Relaxed structures from a DFT study of the reaction O-H* + Hf(MeCp)2Me(OMe) → O-Hf(MeCp)2(OMe)* + CH4 (first ligand exchange) on α-cristobalite SiO2(101) with 4.9 single silanols per nm²

They can include metastable forms and reference structures, such as a clean host or a free molecule. Learned potentials proposed many of the starting structures, and made any amorphous part.

A slab (C14H36HfO65Si32), relaxed in r2SCAN+rVV10 with the first 40 atoms held:
148
Lattice="12.8567 0 0 -2.0524 12.6918 0 0 0 27.5" pbc="T T F"
H 7.08 2.814 6
H 3.353 5.987 6
H -0.375 9.16 6
H 8.755 12.333 6
H 1.73 0.184 6.474
H 10.859 3.357 6.474
H 7.132 6.53 6.474
H 3.405 9.703 6.474
O 5.86 1.102 7.332
O 2.133 4.275 7.332
O 11.262 7.448 7.332
O 7.535 10.621 7.332
Si 6.589 2.542 7.355
Si 2.862 5.715 7.355
Si -0.866 8.888 7.355
Si 8.264 12.061 7.355
Si 2.254 0.295 7.843
O 9.267 0.518 7.773
Si 11.383 3.467 7.843
O 5.539 3.691 7.773
Si 7.656 6.64 7.843
O 1.812 6.864 7.773
Si 3.929 9.813 7.843
O 10.941 10.037 7.773
O 0 2.816 7.898
O 9.129 5.989 7.898
O 5.402 9.162 7.898
O 1.675 12.335 7.898
Si 5.232 0.017 8.345
O 2.383 1.84 8.29
Si 1.505 3.19 8.345
O 11.512 5.013 8.29
Si 10.634 6.363 8.345
O 7.785 8.186 8.29
Si 6.907 9.536 8.345
O 4.058 11.358 8.29
O 7.806 2.577 8.414
O 4.078 5.75 8.414
O 0.351 8.923 8.414
O 9.481 12.096 8.414
Si 10.775 11.239 8.848
Si 9.106 1.72 8.852
O 10.408 2.676 8.863
Si 5.377 4.891 8.857
O 6.681 5.846 8.864
Si 1.65 8.068 8.856
O 2.956 9.017 8.864
O -0.774 12.187 8.866
O 5.277 0.627 9.835
O 1.536 3.823 9.828
O 10.661 6.998 9.827
O 6.932 10.165 9.829
O 10.513 10.673 10.335
O 8.926 1.15 10.352
O 5.182 4.33 10.362
O 1.448 7.534 10.37
O 0.109 2.104 11.212
O 9.2 5.316 11.219
O 5.502 8.473 11.241
O 1.781 11.621 11.234
Si 4.617 0.347 11.278
Si 0.876 3.53 11.265
Si 9.995 6.727 11.265
Si 6.27 9.902 11.271
O 3.589 1.556 11.59
O -0.167 4.711 11.619
O 8.979 7.927 11.622
O 5.245 11.098 11.616
Si 9.398 1.352 11.888
Si 5.645 4.506 11.906
Si 1.909 7.7 11.914
Si 11.042 10.839 11.852
O -0.346 10.196 11.961
O 10.872 0.744 12.134
O 7.128 3.916 12.138
O 3.394 7.112 12.13
O 9.51 2.916 12.28
O 5.741 6.065 12.325
O -1.673 12.392 12.284
O 5.765 0.366 12.416
Si 12.425 1.092 12.366
O 2.032 3.536 12.396
Si 8.675 4.293 12.369
O 11.157 6.715 12.391
Si 4.94 7.465 12.385
O 1.979 9.239 12.409
O 7.428 9.912 12.399
Si 1.156 10.638 12.37
Si 3.354 2.664 12.746
O 8.347 0.567 12.826
O 4.609 3.682 12.839
Si -0.385 5.848 12.752
O 0.899 6.824 12.828
Si 8.75 9.057 12.761
O 10.009 10.067 12.83
Si 5.055 12.222 12.776
O 1.246 11.482 13.742
O -0.197 1.805 13.818
O 8.9 5.005 13.823
O 5.123 8.185 13.841
H 0.712 1.762 14.149
O 3.03 1.89 14.145
H 3.268 0.95 14.153
H 9.803 4.955 14.166
O -0.714 5.123 14.179
H 6.024 8.203 14.19
O 8.431 8.34 14.19
H 4.803 10.548 14.211
O 4.917 11.505 14.222
H -0.431 4.204 14.261
H 8.734 7.43 14.29
H 0.105 8.528 14.381
H 1.29 11.07 14.646
H -1.207 9.658 14.745
C -0.619 8.827 15.142
H 2.442 7.689 15.211
H 11.546 7.985 15.259
H 10.866 11.732 15.41
H 2.97 12.263 15.842
H 1.362 0.039 16.064
H 0.373 6.319 16.224
C 2.141 7.674 16.249
H 3.977 9.827 16.27
O 1.538 10.843 16.252
C -1.601 12.188 16.322
H 3.54 0.196 16.606
C 2.193 12.048 16.581
H 12.571 0.23 16.657
C 1.046 6.949 16.787
H 10.126 9.525 16.796
Hf 0.438 9.383 17.033
H 4.892 8.582 17.119
C 4.003 9.216 17.172
C 2.776 8.378 17.294
C -1.35 11.162 17.379
C 10.867 9.903 17.484
H 2.668 11.976 17.563
H 4.122 9.881 18.029
C 0.984 7.223 18.166
C 2.035 8.132 18.476
C -0.442 11.259 18.462
C -1.481 9.228 18.617
H 0.214 12.095 18.658
H 0.267 6.822 18.866
H 11.074 8.251 18.96
C -0.515 10.069 19.223
H 2.274 8.521 19.456
H 0.053 9.848 20.114

A slab (C14H36HfO65Si32), relaxed in r2SCAN+rVV10 with the first 40 atoms held:
148
Lattice="12.8567 0 0 -2.0524 12.6918 0 0 0 27.5" pbc="T T F"
H 7.08 2.814 6
H 3.353 5.987 6
H -0.375 9.16 6
H 8.755 12.333 6
H 1.73 0.184 6.474
H 10.859 3.357 6.474
H 7.132 6.53 6.474
H 3.405 9.703 6.474
O 5.86 1.102 7.332
O 2.133 4.275 7.332
O 11.262 7.448 7.332
O 7.535 10.621 7.332
Si 6.589 2.542 7.355
Si 2.862 5.715 7.355
Si -0.866 8.888 7.355
Si 8.264 12.061 7.355
Si 2.254 0.295 7.843
O 9.267 0.518 7.773
Si 11.383 3.467 7.843
O 5.539 3.691 7.773
Si 7.656 6.64 7.843
O 1.812 6.864 7.773
Si 3.929 9.813 7.843
O 10.941 10.037 7.773
O 0 2.816 7.898
O 9.129 5.989 7.898
O 5.402 9.162 7.898
O 1.675 12.335 7.898
Si 5.232 0.017 8.345
O 2.383 1.84 8.29
Si 1.505 3.19 8.345
O 11.512 5.013 8.29
Si 10.634 6.363 8.345
O 7.785 8.186 8.29
Si 6.907 9.536 8.345
O 4.058 11.358 8.29
O 7.806 2.577 8.414
O 4.078 5.75 8.414
O 0.351 8.923 8.414
O 9.481 12.096 8.414
Si 1.645 8.065 8.845
Si 9.105 1.72 8.854
O 10.408 2.674 8.864
Si 5.376 4.892 8.854
O 6.681 5.846 8.864
O 2.954 9.013 8.867
Si 10.784 11.239 8.854
O -0.773 12.197 8.862
O 5.254 0.664 9.819
O 1.552 3.837 9.819
O 10.663 6.998 9.827
O 6.912 10.136 9.848
O 1.376 7.484 10.324
O 8.919 1.154 10.357
O 5.179 4.322 10.354
O 10.627 10.678 10.361
O 0.112 2.131 11.191
Si 0.879 3.555 11.248
O 9.207 5.332 11.236
O 1.843 11.616 11.24
Si 4.617 0.374 11.266
Si 10.003 6.744 11.272
O 5.513 8.482 11.341
Si 6.303 9.893 11.326
O 3.551 1.535 11.626
O -0.167 4.734 11.59
O 9.002 7.956 11.624
O 5.296 11.109 11.683
Si 1.922 7.632 11.836
Si 9.413 1.361 11.887
Si 5.656 4.5 11.892
O 3.387 6.969 11.928
Si -1.74 10.882 11.895
O 10.89 0.754 12.111
O 7.137 3.898 12.107
O -0.265 10.278 12.144
O 9.525 2.925 12.276
O 5.741 6.046 12.341
O 2.073 9.18 12.27
O -1.634 12.447 12.289
O 5.793 0.44 12.369
Si 12.435 1.127 12.353
O 2.034 3.568 12.383
Si 8.674 4.295 12.367
O 11.169 6.727 12.395
Si 4.878 7.418 12.388
O 7.486 9.916 12.428
Si 1.296 10.591 12.381
Si 3.342 2.686 12.745
Si -0.375 5.853 12.742
O 4.628 3.661 12.825
O 0.905 6.838 12.816
Si 8.824 9.076 12.79
O 10.071 10.104 12.84
Si 5.052 12.275 12.78
O 8.383 0.571 12.851
O -0.211 1.869 13.796
O 8.842 4.99 13.833
O 4.906 8.107 13.84
O 1.56 11.267 13.843
H 2.928 5.722 14.139
H 2.489 11.288 14.124
H 0.686 1.812 14.154
O 2.985 2.002 14.183
H -0.468 4.165 14.198
H 9.744 5.039 14.177
O -0.67 5.11 14.163
O 8.716 8.371 14.242
O 4.635 11.668 14.227
H 8.463 7.442 14.256
H 3.356 1.13 14.355
H 4.418 7.681 14.582
H 5.136 10.962 14.652
H 1.234 8.603 15.076
C 3.1 5.602 15.211
H 3.882 4.846 15.352
H 6.204 5.651 15.532
H 0.552 7.067 15.611
H 2.172 5.226 15.656
O 3.472 6.832 15.786
H 6.903 7.25 15.799
C 0.658 8.12 15.866
H -0.342 8.566 15.864
H 4.105 9.86 15.932
H 5.744 9.242 16.224
C 6.732 6.274 16.255
H 7.707 5.81 16.431
C 4.789 9.485 16.7
H 2.092 10.367 17.096
C 1.306 8.297 17.197
H 4.956 10.299 17.412
H 4.651 4.617 17.517
C 5.967 6.408 17.53
Hf 3.759 7.673 17.552
C 1.96 9.457 17.661
C 4.985 5.514 18.018
H 0.977 6.332 18.194
C 1.382 7.334 18.237
H 6.747 8.302 18.392
C 6.084 7.455 18.478
C 2.403 9.233 18.992
C 4.495 6.004 19.249
C 2.027 7.927 19.354
C 5.182 7.209 19.539
H 2.937 9.94 19.609
H 3.743 5.533 19.862
H 2.216 7.453 20.304
H 5.039 7.83 20.411

A slab (C14H36HfO65Si32), relaxed in r2SCAN+rVV10 with the first 40 atoms held:
148
Lattice="12.8567 0 0 -2.0524 12.6918 0 0 0 27.5" pbc="T T F"
H 7.08 2.814 6
H 3.353 5.987 6
H -0.375 9.16 6
H 8.755 12.333 6
H 1.73 0.184 6.474
H 10.859 3.357 6.474
H 7.132 6.53 6.474
H 3.405 9.703 6.474
O 5.86 1.102 7.332
O 2.133 4.275 7.332
O 11.262 7.448 7.332
O 7.535 10.621 7.332
Si 6.589 2.542 7.355
Si 2.862 5.715 7.355
Si -0.866 8.888 7.355
Si 8.264 12.061 7.355
Si 2.254 0.295 7.843
O 9.267 0.518 7.773
Si 11.383 3.467 7.843
O 5.539 3.691 7.773
Si 7.656 6.64 7.843
O 1.812 6.864 7.773
Si 3.929 9.813 7.843
O 10.941 10.037 7.773
O 0 2.816 7.898
O 9.129 5.989 7.898
O 5.402 9.162 7.898
O 1.675 12.335 7.898
Si 5.232 0.017 8.345
O 2.383 1.84 8.29
Si 1.505 3.19 8.345
O 11.512 5.013 8.29
Si 10.634 6.363 8.345
O 7.785 8.186 8.29
Si 6.907 9.536 8.345
O 4.058 11.358 8.29
O 7.806 2.577 8.414
O 4.078 5.75 8.414
O 0.351 8.923 8.414
O 9.481 12.096 8.414
Si 1.647 8.066 8.842
Si 9.104 1.72 8.855
O 10.408 2.674 8.864
Si 5.375 4.892 8.852
O 6.681 5.844 8.865
O 2.955 9.015 8.866
Si 10.784 11.238 8.851
O -0.774 12.197 8.863
O 5.27 0.675 9.813
O 1.523 3.831 9.827
O 10.669 6.989 9.83
O 6.928 10.139 9.847
O 5.158 4.317 10.345
O 1.395 7.488 10.323
O 8.914 1.153 10.357
O 10.632 10.654 10.351
O 1.859 11.619 11.206
Si 4.637 0.374 11.258
O 0.123 2.149 11.262
Si 0.894 3.571 11.287
O 9.238 5.322 11.271
Si 10.039 6.729 11.287
O 5.573 8.446 11.327
Si 6.329 9.873 11.325
O 3.571 1.527 11.631
O 9.021 7.934 11.638
O -0.13 4.758 11.665
O 5.308 11.069 11.698
Si 1.979 7.649 11.819
Si 9.428 1.332 11.884
Si 5.682 4.466 11.869
O 3.435 6.965 11.894
Si -1.7 10.868 11.869
O 7.163 3.844 12.008
O 10.901 0.704 12.069
O -0.227 10.255 12.109
O 2.145 9.201 12.237
O 9.54 2.889 12.303
O 5.787 6.009 12.335
Si 1.331 10.591 12.348
O -1.605 12.43 12.25
O 5.813 0.414 12.363
Si 12.435 1.095 12.371
O 2.084 3.576 12.384
Si 8.685 4.254 12.363
O 11.209 6.741 12.401
Si 4.929 7.386 12.371
O 7.518 9.9 12.427
O 8.404 0.532 12.849
Si 3.375 2.678 12.755
O 4.675 3.637 12.829
Si -0.312 5.911 12.792
O 0.965 6.897 12.826
Si 8.863 9.075 12.773
O 10.127 10.08 12.838
Si 5.066 12.248 12.782
O 4.954 8.077 13.822
O 1.572 11.276 13.811
O 12.558 1.732 13.858
O 8.886 4.859 13.859
H 8.62 5.77 14.027
H 3.087 5.71 14.102
H 2.494 11.29 14.111
H 0.59 1.903 14.191
O 3.035 1.993 14.194
O 8.719 8.324 14.215
O 4.649 11.647 14.233
H 3.332 1.085 14.321
O -0.439 5.298 14.287
H 11.68 4.701 14.446
H 4.497 7.634 14.574
H 5.16 10.943 14.649
H 9.313 8.613 14.909
H 1.627 8.612 15.053
C 3.082 5.608 15.19
H 3.691 4.736 15.454
H 2.048 5.424 15.497
H 6.162 5.399 15.494
H 0.541 7.346 15.615
H 6.997 6.943 15.681
O 3.587 6.78 15.79
C 0.913 8.345 15.834
H 0.078 9.047 15.758
H 4.338 9.796 15.945
C 6.766 5.999 16.178
H 5.947 9.082 16.16
H 7.705 5.461 16.335
C 5.029 9.371 16.68
C 1.533 8.409 17.19
H 2.458 10.426 17.227
H 5.268 10.16 17.4
H 4.645 4.502 17.549
C 6.061 6.213 17.476
Hf 3.932 7.602 17.546
C 2.253 9.495 17.733
C 5.048 5.388 18.019
H 1.051 6.418 18.062
C 1.52 7.387 18.174
H 6.976 8.078 18.27
C 6.272 7.27 18.396
C 2.653 9.164 19.054
C 4.637 5.927 19.259
C 2.185 7.866 19.332
C 5.399 7.096 19.497
H 3.219 9.797 19.722
H 3.886 5.508 19.91
H 2.317 7.33 20.258
H 5.324 7.741 20.36

A slab (C14H36HfO65Si32), relaxed in r2SCAN+rVV10 with the first 40 atoms held:
148
Lattice="12.8567 0 0 -2.0524 12.6918 0 0 0 27.5" pbc="T T F"
H 7.08 2.814 6
H 3.353 5.987 6
H -0.375 9.16 6
H 8.755 12.333 6
H 1.73 0.184 6.474
H 10.859 3.357 6.474
H 7.132 6.53 6.474
H 3.405 9.703 6.474
O 5.86 1.102 7.332
O 2.133 4.275 7.332
O 11.262 7.448 7.332
O 7.535 10.621 7.332
Si 6.589 2.542 7.355
Si 2.862 5.715 7.355
Si -0.866 8.888 7.355
Si 8.264 12.061 7.355
Si 2.254 0.294 7.843
O 9.266 0.518 7.774
Si 11.383 3.467 7.843
O 5.539 3.691 7.774
Si 7.656 6.64 7.843
O 1.812 6.864 7.774
Si 3.929 9.813 7.843
O 10.942 10.037 7.774
O 0 2.816 7.898
O 9.129 5.989 7.898
O 5.402 9.162 7.898
O 1.675 12.335 7.898
Si 5.232 0.017 8.345
O 2.383 1.84 8.29
Si 1.505 3.19 8.345
O 11.512 5.013 8.29
Si 10.634 6.363 8.345
O 7.785 8.186 8.29
Si 6.907 9.536 8.345
O 4.058 11.358 8.29
O 7.806 2.577 8.414
O 4.078 5.75 8.414
O 0.351 8.923 8.414
O 9.48 12.096 8.414
Si 9.104 1.72 8.85
Si 5.38 4.893 8.849
Si 1.648 8.062 8.849
O 10.409 2.671 8.864
O 6.68 5.851 8.863
O 2.951 9.018 8.866
Si 10.78 11.24 8.851
O -0.774 12.194 8.865
O 5.233 0.658 9.829
O 1.535 3.808 9.834
O 10.681 7.014 9.819
O 6.922 10.162 9.834
O 8.892 1.153 10.345
O 5.211 4.309 10.343
O 1.439 7.452 10.33
O 10.584 10.681 10.354
O 9.274 5.3 11.204
Si 4.609 0.417 11.299
O 0.133 2.134 11.301
Si 0.904 3.557 11.293
Si 10.023 6.733 11.258
O 5.464 8.535 11.289
Si 6.276 9.935 11.293
O 1.766 11.693 11.269
O -0.135 4.752 11.621
O 8.978 7.911 11.607
O 5.292 11.159 11.648
O 3.605 1.623 11.687
Si 9.431 1.337 11.86
Si 5.724 4.539 11.861
Si 1.951 7.648 11.851
Si 11.089 10.836 11.883
O 10.898 0.684 12.007
O 7.195 3.917 12.095
O 3.416 7.008 12.056
O -0.295 10.204 12.07
O 5.841 6.108 12.217
O 2.079 9.213 12.212
O 9.579 2.898 12.259
Si 8.742 4.275 12.347
Si 1.254 10.597 12.347
O -1.653 12.385 12.344
O 5.799 0.435 12.392
Si 12.418 1.074 12.384
O 2.069 3.613 12.408
O 11.181 6.756 12.39
Si 4.939 7.441 12.366
O 7.454 9.907 12.403
Si 3.406 2.789 12.801
O 4.686 3.777 12.832
Si -0.36 5.887 12.751
O 0.911 6.884 12.835
Si 8.772 9.039 12.752
O 10.046 10.033 12.823
Si 5.074 12.291 12.792
O 8.409 0.58 12.851
O 12.542 1.783 13.846
O 8.952 4.984 13.805
O 1.537 11.261 13.787
O 5.013 8.036 13.875
H 9.856 4.95 14.15
O -0.699 5.181 14.183
H 8.669 7.376 14.236
O 8.504 8.325 14.189
H 5.86 8.374 14.185
O 3.125 2.209 14.286
H -0.319 4.308 14.331
O 4.886 11.635 14.262
H 3.974 11.417 14.484
H 0.07 1.27 14.565
H 1.464 10.761 14.638
H 3.85 1.78 14.756
H -0.94 9.809 14.918
H -0.277 12.468 14.881
H 2.833 8.761 15.131
H 1.155 8.209 15.331
H 4.366 0.227 15.376
H 10.306 9.952 15.599
C 1.978 8.745 15.815
C -1.487 9.948 15.85
C -0.559 12.376 15.921
O 1.581 10.06 16.134
C 4.645 0.294 16.434
H 5.71 0.055 16.493
H -1.303 9.081 16.487
C -1.099 11.218 16.53
H 2.268 8.191 16.713
H 4.53 1.329 16.77
H 2.087 1.662 16.754
C 1.689 0.674 16.923
H 4.828 10.887 17.175
H 4.3 9.214 17.363
Hf 1.255 11.484 17.461
C 4.5 10.14 17.901
C -1.195 11.484 17.918
C 1.285 0.128 18.155
H 5.339 9.954 18.576
C 3.303 10.6 18.668
H -1.59 10.802 18.657
H 2.064 8.763 18.861
H 5.776 0.067 18.991
H 1.3 0.629 19.111
C 2.2 9.813 19.077
C 3.07 11.915 19.145
C 1.293 10.63 19.792
C 1.839 11.936 19.839
H 0.364 10.311 20.236
H 3.451 0.103 20.322

A slab (C14H36HfO65Si32), relaxed in r2SCAN+rVV10 with the first 40 atoms held:
148
Lattice="12.8567 0 0 -2.0524 12.6918 0 0 0 27.5" pbc="T T F"
H 7.08 2.814 6
H 3.353 5.987 6
H -0.375 9.16 6
H 8.755 12.333 6
H 1.73 0.184 6.474
H 10.859 3.357 6.474
H 7.132 6.53 6.474
H 3.405 9.703 6.474
O 5.86 1.102 7.332
O 2.133 4.275 7.332
O 11.262 7.448 7.332
O 7.535 10.621 7.332
Si 6.589 2.542 7.355
Si 2.862 5.715 7.355
Si -0.866 8.888 7.355
Si 8.264 12.061 7.355
Si 2.254 0.295 7.843
O 9.267 0.518 7.773
Si 11.383 3.467 7.843
O 5.539 3.691 7.773
Si 7.656 6.64 7.843
O 1.812 6.864 7.773
Si 3.929 9.813 7.843
O 10.941 10.037 7.773
O 0 2.816 7.898
O 9.129 5.989 7.898
O 5.402 9.162 7.898
O 1.675 12.335 7.898
Si 5.232 0.017 8.345
O 2.383 1.84 8.29
Si 1.505 3.19 8.345
O 11.512 5.013 8.29
Si 10.634 6.363 8.345
O 7.785 8.186 8.29
Si 6.907 9.536 8.345
O 4.058 11.358 8.29
O 7.806 2.577 8.414
O 4.078 5.75 8.414
O 0.351 8.923 8.414
O 9.481 12.096 8.414
Si 5.376 4.895 8.843
Si 9.106 1.721 8.853
O 10.408 2.675 8.864
O 6.682 5.844 8.865
Si 1.652 8.067 8.853
O 2.954 9.022 8.862
Si 10.775 11.238 8.852
O -0.774 12.187 8.865
O 5.267 0.626 9.84
O 1.532 3.81 9.835
O 10.665 6.962 9.842
O 6.947 10.182 9.82
O 5.147 4.317 10.33
O 10.532 10.678 10.347
O 8.917 1.162 10.357
O 1.472 7.511 10.357
O 0.072 2.117 11.22
O 5.519 8.488 11.216
Si 4.611 0.38 11.291
Si 0.859 3.535 11.272
O 9.199 5.326 11.305
Si 10.026 6.718 11.302
Si 6.29 9.911 11.261
O 1.722 11.687 11.271
O 3.623 1.611 11.627
O -0.148 4.744 11.625
O 9.023 7.942 11.622
O 5.254 11.103 11.598
Si 5.665 4.52 11.845
Si 9.391 1.353 11.894
Si 1.956 7.71 11.892
Si 11.051 10.841 11.871
O 7.116 3.839 12.024
O -0.339 10.192 12.006
O 10.857 0.719 12.126
O 3.435 7.101 12.108
O 5.819 6.079 12.236
O 9.498 2.904 12.328
O 2.051 9.269 12.312
O -1.666 12.402 12.291
O 5.76 0.346 12.432
Si 12.404 1.091 12.365
O 2 3.494 12.418
Si 8.635 4.274 12.4
O 11.189 6.709 12.423
Si 4.984 7.458 12.353
O 7.449 9.923 12.387
Si 1.175 10.622 12.372
O 8.335 0.571 12.834
Si 3.38 2.734 12.768
O 4.603 3.787 12.82
Si -0.322 5.876 12.781
O 0.92 6.906 12.826
Si 8.763 9.059 12.763
Si 5.061 12.21 12.765
O 10.025 10.068 12.856
O -0.275 1.801 13.825
O 8.746 4.974 13.848
O 5.183 8.143 13.818
O 1.33 11.234 13.866
H 1.089 12.153 14.018
H 6.092 8.192 14.145
H 0.625 1.891 14.161
O 3.142 2.009 14.207
H 6.644 2.737 14.231
O -0.421 5.181 14.239
O 8.403 8.33 14.175
H 4.659 10.58 14.234
O 4.973 11.491 14.218
H 12.126 4.27 14.261
H 8.757 7.443 14.312
H 8.686 4.417 14.677
H 3.884 1.993 14.829
H 6.638 5.404 14.947
H 7.675 12.457 15.091
H 10.254 1.444 15.18
C 6.163 2.665 15.195
H 4.918 5.564 15.287
H 5.979 0.457 15.463
C 10.185 0.51 15.742
C 5.868 5.206 15.693
C 5.815 1.452 15.846
H 10.381 5 15.855
H 11.208 0.196 15.958
C 5.774 3.752 16.016
O 8.845 3.647 16.108
H 10.9 3.347 16.233
C 10.144 4.112 16.446
H 6.088 5.8 16.582
H 5.604 12.048 16.615
C 9.398 0.662 17.004
C 5.216 1.791 17.086
Hf 7.634 2.47 17.205
C 5.205 3.2 17.191
C 8.168 0.026 17.289
H 10.207 4.378 17.505
H 4.846 1.094 17.823
H 4.822 3.771 18.023
C 9.734 1.445 18.139
H 10.618 2.056 18.245
H 7.127 4.904 18.539
C 7.753 0.403 18.593
C 7.525 3.948 18.894
H 6.861 0.069 19.1
C 8.73 1.274 19.12
H 8.531 4.138 19.286
H 6.91 3.638 19.745
H 8.709 1.738 20.093

A slab (C13H32HfO65Si32), relaxed in r2SCAN+rVV10 with the first 40 atoms held:
143
Lattice="12.8567 0 0 -2.0524 12.6918 0 0 0 27.5" pbc="T T F"
H 7.08 2.814 6
H 3.353 5.987 6
H -0.375 9.16 6
H 8.755 12.333 6
H 1.73 0.184 6.474
H 10.859 3.357 6.474
H 7.132 6.53 6.474
H 3.405 9.703 6.474
O 5.86 1.102 7.332
O 2.133 4.275 7.332
O 11.262 7.448 7.332
O 7.535 10.621 7.332
Si 6.589 2.542 7.355
Si 2.862 5.715 7.355
Si -0.866 8.888 7.355
Si 8.264 12.061 7.355
Si 2.254 0.295 7.843
O 9.267 0.518 7.773
Si 11.383 3.467 7.843
O 5.539 3.691 7.773
Si 7.656 6.64 7.843
O 1.812 6.864 7.773
Si 3.929 9.813 7.843
O 10.941 10.037 7.773
O 0 2.816 7.898
O 9.129 5.989 7.898
O 5.402 9.162 7.898
O 1.675 12.335 7.898
Si 5.232 0.017 8.345
O 2.383 1.84 8.29
Si 1.505 3.19 8.345
O 11.512 5.013 8.29
Si 10.634 6.363 8.345
O 7.785 8.186 8.29
Si 6.907 9.536 8.345
O 4.058 11.358 8.29
O 7.806 2.577 8.414
O 4.078 5.75 8.414
O 0.351 8.923 8.414
O 9.481 12.096 8.414
Si 9.109 1.722 8.845
Si 5.378 4.889 8.848
Si 10.775 11.236 8.849
O 10.408 2.68 8.862
O 6.678 5.848 8.864
Si 1.652 8.066 8.858
O 2.953 9.021 8.863
O -0.774 12.187 8.867
O 5.257 0.643 9.827
O 1.542 3.828 9.826
O 10.675 7.011 9.82
O 6.873 10.183 9.831
O 8.951 1.144 10.342
O 5.201 4.27 10.33
O 10.522 10.655 10.333
O 1.481 7.502 10.366
O 0.131 2.136 11.243
O 9.201 5.351 11.208
Si 4.618 0.415 11.287
Si 0.893 3.565 11.274
Si 10.001 6.758 11.256
O 5.47 8.549 11.314
Si 6.255 9.966 11.31
O 1.809 11.679 11.324
O 3.587 1.623 11.594
O -0.139 4.76 11.616
O 8.985 7.961 11.598
O 5.261 11.165 11.736
Si 11.075 10.826 11.844
Si 9.452 1.379 11.862
Si 5.697 4.503 11.852
Si 1.948 7.701 11.908
O -0.313 10.178 11.943
O 10.912 0.75 12.131
O 7.17 3.892 12.115
O 9.584 2.95 12.222
O 5.809 6.075 12.168
O 3.418 7.083 12.165
O -1.635 12.386 12.238
Si 8.712 4.301 12.345
O 2.051 9.257 12.322
O 5.788 0.497 12.395
Si 12.469 1.084 12.368
O 2.049 3.587 12.407
O 11.157 6.749 12.389
Si 4.974 7.44 12.391
O 7.471 9.975 12.38
Si 1.178 10.62 12.384
Si -0.374 5.895 12.748
Si 8.764 9.086 12.742
O 8.393 0.647 12.822
Si 3.382 2.736 12.753
O 4.661 3.731 12.83
O 0.893 6.893 12.839
O 10.06 10.05 12.841
Si 5.057 12.346 12.836
O -0.145 1.74 13.844
O 8.922 4.984 13.813
O 5.235 7.974 13.902
O 1.084 11.248 13.862
H 6.168 8.053 14.147
H 0.769 1.693 14.16
O 3.072 2.041 14.184
H 9.822 4.935 14.163
O -0.723 5.18 14.173
O 8.398 8.358 14.157
H -0.337 4.311 14.33
H 8.76 7.476 14.298
H 1.793 11.712 14.34
O 4.818 11.819 14.323
H 6.892 2.354 14.391
H 3.716 1.435 14.599
H 3.04 9.257 14.817
H 9.088 1.032 15.215
C 7.109 2.048 15.405
H 4.686 3.337 15.552
H 5.624 9.583 15.709
O 4.454 0.091 15.765
C 8.277 1.365 15.845
C 2.731 9.254 15.862
H 1.722 9.66 15.923
H 2.453 0.505 16.053
H 2.692 8.21 16.18
Hf 4.365 12.42 16.165
C 6.291 2.301 16.527
C 5.1 10.039 16.532
C 5.049 3.124 16.554
C 1.224 12.679 16.55
C 3.699 10.014 16.707
H 0.93 11.634 16.681
H 5.261 4.081 17.038
H 4.245 2.647 17.116
C 8.165 1.17 17.233
H 3.418 0.439 17.538
C 5.676 10.827 17.552
C 6.919 1.71 17.65
H 6.73 11.017 17.681
H 8.891 0.689 17.868
C 3.414 10.793 17.862
H 2.433 10.963 18.277
C 4.627 11.288 18.387
H 6.543 1.739 18.663
H 4.735 11.907 19.264
